Relaxed structures from a DFT study of the etch step (*Si)SiCl3 + H(g) → *Si• + SiHCl3(g) (H• breaking the last Si-Si back bond; once the site has reacted with 2 Cl2) on Si0.5Ge0.5(100)-(2×1), with one Cl on each dimer atom

They can include metastable forms and reference structures, such as a clean host or a free molecule. Learned potentials proposed many of the starting structures, and made any amorphous part.

A slab (Cl12Ge28H17Si28, net moment 1 μB), relaxed in r2SCAN+rVV10 with the first 32 atoms held:
85
Lattice="11.0667 0 0 0 11.0667 0 0 0 27.5" pbc="T T F"
H 3.6 0.84 6.01
H 9.13 0.84 6.01
H 4.7 1.92 6.01
H 10.25 1.96 6.03
H 0.81 3.58 6.04
H 6.37 3.6 6.01
H 1.93 4.69 6.02
H 7.49 4.72 6.04
H 9.12 6.34 6.04
H 3.59 6.37 6
H 4.72 7.49 6.03
H 10.25 7.49 6.04
H 0.82 9.11 6.04
H 6.35 9.12 6.04
H 1.93 10.23 6.01
H 7.46 10.23 6.01
Ge 2.77 0 6.95
Ge 8.3 0 6.95
Si 0 2.77 6.95
Ge 5.53 2.77 6.95
Ge 2.77 5.53 6.95
Si 8.3 5.53 6.95
Si 0 8.3 6.95
Si 5.53 8.3 6.95
Si 1.38 1.38 8.34
Ge 6.92 1.38 8.34
Si 4.15 4.15 8.34
Ge 9.68 4.15 8.34
Si 1.38 6.92 8.34
Si 6.92 6.92 8.34
Ge 4.15 9.68 8.34
Ge 9.68 9.68 8.34
Si 2.734 2.785 9.656
Ge 5.551 5.539 9.725
Si 11.043 5.542 9.683
Ge 2.789 8.271 9.738
Si 8.253 8.277 9.686
Si 5.551 11.04 9.739
Ge 0.011 0.045 9.752
Ge 8.327 2.762 9.791
Ge 4.158 1.43 11.039
Si 1.271 4.085 10.99
Si 1.457 9.727 11.027
Si 6.987 4.232 11.099
Ge 9.608 6.901 11.068
Si 9.696 1.389 11.198
Ge 4.212 6.928 11.238
Ge 6.875 9.569 11.166
Ge 2.602 5.478 12.348
Ge 0.018 8.374 12.301
Ge 5.633 2.853 12.43
Si 2.829 11.051 12.39
Si 0.019 2.757 12.536
Ge 8.344 10.971 12.524
Si 8.221 5.576 12.572
Si 5.599 8.238 12.794
Ge 3.925 4.036 13.737
Si 1.42 1.272 13.771
Ge 6.846 1.269 13.847
Ge 1.306 6.95 13.77
Si 9.855 9.681 13.848
Ge 9.71 4.247 13.9
Si 4.138 9.751 13.912
Si 7.028 6.872 14.238
Ge 2.245 8.811 15.021
Ge 3.199 2.159 15.076
Si 10.681 6.052 15.147
Ge 9.048 7.883 15.131
Si 0.573 10.593 15.061
Si 4.988 0.496 15.153
Ge 8.196 2.777 15.154
Cl 4.051 5.776 15.156
Cl 6.336 3.66 15.988
Si 6.332 6.327 16.553
Cl 5.91 8.354 16.745
Cl 9.122 2.014 16.919
Cl 0.584 0.054 17.036
Cl 0.351 5.478 16.962
Cl 5.449 0.352 17.138
Cl 2.768 2.85 17.064
Cl 2.556 8.285 17.09
Cl 9.118 8.908 17.055
Cl 8.162 5.864 17.43
Cl 5.1 5.633 18.07
H 2.315 4.988 19.046
